Relaxed surfaces of Sn2Ti (Fddd)

Miller indices refer to the conventional cell with roughly a = 5.7 Å, b = 9.8 Å, c = 19.1 Å. A slab's termination, or an adsorbate's site, needn't be the most stable one. Unless it was free, the lattice is the bulk crystal's, which may come from another functional.

A (011) slab (16 Sn and 8 Ti atoms), relaxed in r2SCAN:
24
Lattice="5.6806 0 0 0 10.8323 0 0 0 21.8065" pbc="T T F"
Sn 2.199 2.854 7.348
Sn 0.641 8.27 7.348
Ti 5.043 2.545 7.739
Ti 3.478 7.961 7.739
Sn 4.826 5.404 7.873
Sn 3.695 10.82 7.873
Sn 0.803 0.77 9.317
Sn 2.037 6.186 9.317
Ti 0.684 3.759 9.809
Ti 2.156 9.175 9.809
Sn 3.531 3.268 10.023
Sn 4.99 8.684 10.023
Sn 4.99 5.344 11.783
Sn 3.531 10.76 11.783
Ti 2.156 4.853 11.998
Ti 0.684 10.27 11.998
Sn 0.803 2.426 12.49
Sn 2.037 7.842 12.49
Sn 3.695 3.208 13.934
Sn 4.826 8.625 13.934
Ti 5.043 0.651 14.067
Ti 3.478 6.068 14.067
Sn 2.199 0.342 14.458
Sn 0.641 5.758 14.458

A (011) slab with H added as an adsorbate (1 H, 32 Sn and 16 Ti atoms), relaxed in r2SCAN with the first 24 atoms held:
49
Lattice="-11.3612 0 0 -5.6806 -10.8323 0 0 0 21.8065" pbc="T T F"
Sn -14.842 -7.978 6.098
Sn -9.162 -7.978 6.098
Sn -10.72 -2.562 6.098
Sn -5.04 -2.562 6.098
Ti -11.999 -8.288 6.489
Ti -6.318 -8.288 6.489
Ti -7.883 -2.871 6.489
Ti -2.203 -2.871 6.489
Sn -12.216 -5.428 6.623
Sn -6.535 -5.428 6.623
Sn -7.666 -0.012 6.623
Sn -1.986 -0.012 6.623
Sn -16.239 -10.062 8.067
Sn -10.558 -10.062 8.067
Sn -9.324 -4.646 8.067
Sn -3.643 -4.646 8.067
Ti -10.677 -7.073 8.559
Ti -4.997 -7.073 8.559
Ti -9.205 -1.657 8.559
Ti -3.524 -1.657 8.559
Sn -13.511 -7.564 8.773
Sn -7.83 -7.564 8.773
Sn -12.052 -2.148 8.773
Sn -6.371 -2.148 8.773
Sn -7.805 -0.056 10.45
Sn -12.061 -5.487 10.531
Sn -6.379 -5.496 10.534
Sn -2.145 -0.075 10.531
Ti -9.215 -5.978 10.744
Ti -4.983 -0.57 10.735
Ti -3.534 -5.989 10.754
Ti -10.667 -0.551 10.784
Sn -10.577 -8.406 11.242
Sn -4.893 -8.429 11.2
Sn -9.333 -2.981 11.245
Sn -3.636 -2.996 11.235
Sn -6.514 -2.233 12.617
Sn -13.394 -7.648 12.653
Sn -7.685 -7.617 12.684
Sn -12.25 -2.2 12.704
Ti -12.049 -10.189 12.791
Ti -13.571 -4.772 12.817
Ti -7.892 -4.762 12.81
Ti -6.365 -10.164 12.897
Sn -14.878 -10.608 13.174
Sn -9.195 -10.48 13.209
Sn -10.731 -5.071 13.202
Sn -5.05 -5.069 13.21
H -16.444 -9.856 14.21

A (011) slab with H added as an adsorbate (1 H, 32 Sn and 16 Ti atoms), relaxed in r2SCAN with the first 24 atoms held:
49
Lattice="-11.3612 0 0 -5.6806 -10.8323 0 0 0 21.8065" pbc="T T F"
Sn -14.842 -7.978 6.098
Sn -9.162 -7.978 6.098
Sn -10.72 -2.562 6.098
Sn -5.04 -2.562 6.098
Ti -11.999 -8.288 6.489
Ti -6.318 -8.288 6.489
Ti -7.883 -2.871 6.489
Ti -2.203 -2.871 6.489
Sn -12.216 -5.428 6.623
Sn -6.535 -5.428 6.623
Sn -7.666 -0.012 6.623
Sn -1.986 -0.012 6.623
Sn -16.239 -10.062 8.067
Sn -10.558 -10.062 8.067
Sn -9.324 -4.646 8.067
Sn -3.643 -4.646 8.067
Ti -10.677 -7.073 8.559
Ti -4.997 -7.073 8.559
Ti -9.205 -1.657 8.559
Ti -3.524 -1.657 8.559
Sn -13.511 -7.564 8.773
Sn -7.83 -7.564 8.773
Sn -12.052 -2.148 8.773
Sn -6.371 -2.148 8.773
Sn -12.038 -5.463 10.532
Sn -6.368 -5.459 10.52
Sn -2.151 -0.073 10.542
Sn -7.829 -0.031 10.505
Ti -3.534 -5.957 10.716
Ti -9.192 -5.948 10.732
Ti -10.679 -0.534 10.749
Ti -4.993 -0.545 10.732
Sn -4.965 -8.398 11.194
Sn -10.506 -8.385 11.255
Sn -3.639 -2.979 11.255
Sn -9.302 -2.939 11.263
Sn -13.458 -7.695 12.491
Sn -7.663 -7.583 12.703
Sn -12.278 -2.167 12.713
Sn -6.511 -2.177 12.687
Ti -11.996 -10.176 12.793
Ti -6.331 -10.169 12.83
Ti -13.542 -4.8 12.83
Ti -7.853 -4.723 12.808
Sn -14.85 -10.52 13.215
Sn -9.173 -10.462 13.224
Sn -5.02 -5.053 13.201
Sn -10.661 -4.928 13.187
H -13.353 -6.363 13.914

A (011) slab with N added as an adsorbate (1 N, 32 Sn and 16 Ti atoms), relaxed in r2SCAN with the first 24 atoms held:
49
Lattice="-11.3612 0 0 -5.6806 -10.8323 0 0 0 21.8065" pbc="T T F"
Sn -14.842 -7.978 6.098
Sn -9.162 -7.978 6.098
Sn -10.72 -2.562 6.098
Sn -5.04 -2.562 6.098
Ti -11.999 -8.288 6.489
Ti -6.318 -8.288 6.489
Ti -7.883 -2.871 6.489
Ti -2.203 -2.871 6.489
Sn -12.216 -5.428 6.623
Sn -6.535 -5.428 6.623
Sn -7.666 -0.012 6.623
Sn -1.986 -0.012 6.623
Sn -16.239 -10.062 8.067
Sn -10.558 -10.062 8.067
Sn -9.324 -4.646 8.067
Sn -3.643 -4.646 8.067
Ti -10.677 -7.073 8.559
Ti -4.997 -7.073 8.559
Ti -9.205 -1.657 8.559
Ti -3.524 -1.657 8.559
Sn -13.511 -7.564 8.773
Sn -7.83 -7.564 8.773
Sn -12.052 -2.148 8.773
Sn -6.371 -2.148 8.773
Sn -12.032 -5.157 10.296
Sn -13.494 -10.796 10.479
Sn -6.38 -5.459 10.565
Sn -2.145 -0.101 10.554
Ti -9.232 -5.942 10.748
Ti -3.544 -5.91 10.676
Ti -4.977 -0.536 10.737
Ti -10.664 -0.586 10.751
Sn -5.166 -8.478 11.009
Sn -10.569 -8.38 11.226
Sn -9.256 -2.962 11.211
Sn -3.622 -2.994 11.276
N -13.949 -6.496 12.166
Sn -7.728 -7.62 12.685
Sn -12.221 -2.164 12.737
Sn -6.551 -2.165 12.681
Ti -11.961 -10.2 12.815
Ti -6.306 -10.16 12.834
Ti -7.883 -4.748 12.822
Ti -13.508 -4.811 12.869
Sn -14.852 -10.307 13.09
Sn -9.141 -10.474 13.223
Sn -10.686 -4.978 13.218
Sn -5.065 -4.803 13.355
Sn -12.635 -7.566 13.474

A (011) slab with N added as an adsorbate (1 N, 32 Sn and 16 Ti atoms), relaxed in r2SCAN with the first 24 atoms held:
49
Lattice="-11.3612 0 0 -5.6806 -10.8323 0 0 0 21.8065" pbc="T T F"
Sn -14.842 -7.978 6.098
Sn -9.162 -7.978 6.098
Sn -10.72 -2.562 6.098
Sn -5.04 -2.562 6.098
Ti -11.999 -8.288 6.489
Ti -6.318 -8.288 6.489
Ti -7.883 -2.871 6.489
Ti -2.203 -2.871 6.489
Sn -12.216 -5.428 6.623
Sn -6.535 -5.428 6.623
Sn -7.666 -0.012 6.623
Sn -1.986 -0.012 6.623
Sn -16.239 -10.062 8.067
Sn -10.558 -10.062 8.067
Sn -9.324 -4.646 8.067
Sn -3.643 -4.646 8.067
Ti -10.677 -7.073 8.559
Ti -4.997 -7.073 8.559
Ti -9.205 -1.657 8.559
Ti -3.524 -1.657 8.559
Sn -13.511 -7.564 8.773
Sn -7.83 -7.564 8.773
Sn -12.052 -2.148 8.773
Sn -6.371 -2.148 8.773
Sn -12.019 -5.488 10.54
Sn -6.349 -5.45 10.511
Sn -7.818 0 10.487
Sn -2.149 -0.085 10.561
Ti -9.184 -5.931 10.73
Ti -10.668 -0.556 10.728
Ti -4.977 -0.561 10.735
Ti -3.528 -6.024 10.839
Sn -5.011 -8.498 11.06
Sn -10.409 -8.429 11.197
Sn -9.333 -2.956 11.251
Sn -3.573 -3.001 11.255
Sn -13.445 -7.882 12.346
Sn -7.653 -7.59 12.676
Sn -12.158 -2.114 12.734
Sn -6.622 -2.118 12.674
Ti -11.959 -10.193 12.797
Ti -6.303 -10.151 12.833
N -3.278 -6.039 12.833
Ti -7.831 -4.736 12.774
Ti -13.373 -4.682 12.873
Sn -14.849 -10.569 13.213
Sn -9.146 -10.456 13.248
Sn -10.575 -4.935 13.28
Sn -5.034 -4.807 13.368

A (011) slab (32 Sn and 16 Ti atoms), relaxed in r2SCAN with the first 24 atoms held:
48
Lattice="-11.3612 0 0 -5.6806 -10.8323 0 0 0 21.8065" pbc="T T F"
Sn -14.842 -7.978 6.098
Sn -9.162 -7.978 6.098
Sn -10.72 -2.562 6.098
Sn -5.04 -2.562 6.098
Ti -11.999 -8.288 6.489
Ti -6.318 -8.288 6.489
Ti -7.883 -2.871 6.489
Ti -2.203 -2.871 6.489
Sn -12.216 -5.428 6.623
Sn -6.535 -5.428 6.623
Sn -7.666 -0.012 6.623
Sn -1.986 -0.012 6.623
Sn -16.239 -10.062 8.067
Sn -10.558 -10.062 8.067
Sn -9.324 -4.646 8.067
Sn -3.643 -4.646 8.067
Ti -10.677 -7.073 8.559
Ti -4.997 -7.073 8.559
Ti -9.205 -1.657 8.559
Ti -3.524 -1.657 8.559
Sn -13.511 -7.564 8.773
Sn -7.83 -7.564 8.773
Sn -12.052 -2.148 8.773
Sn -6.371 -2.148 8.773
Sn -12.054 -5.485 10.53
Sn -6.374 -5.484 10.529
Sn -7.829 -0.07 10.531
Sn -2.148 -0.068 10.528
Ti -9.207 -5.981 10.746
Ti -3.527 -5.979 10.745
Ti -10.675 -0.564 10.746
Ti -4.995 -0.564 10.746
Sn -10.561 -8.406 11.242
Sn -4.879 -8.406 11.242
Sn -9.322 -2.989 11.241
Sn -3.643 -2.989 11.243
Sn -13.345 -7.627 12.673
Sn -7.663 -7.627 12.676
Sn -12.222 -2.211 12.675
Sn -6.538 -2.209 12.676
Ti -12 -10.182 12.814
Ti -6.32 -10.183 12.813
Ti -13.564 -4.767 12.814
Ti -7.883 -4.766 12.813
Sn -14.844 -10.491 13.208
Sn -9.163 -10.489 13.205
Sn -10.72 -5.074 13.206
Sn -5.04 -5.074 13.205
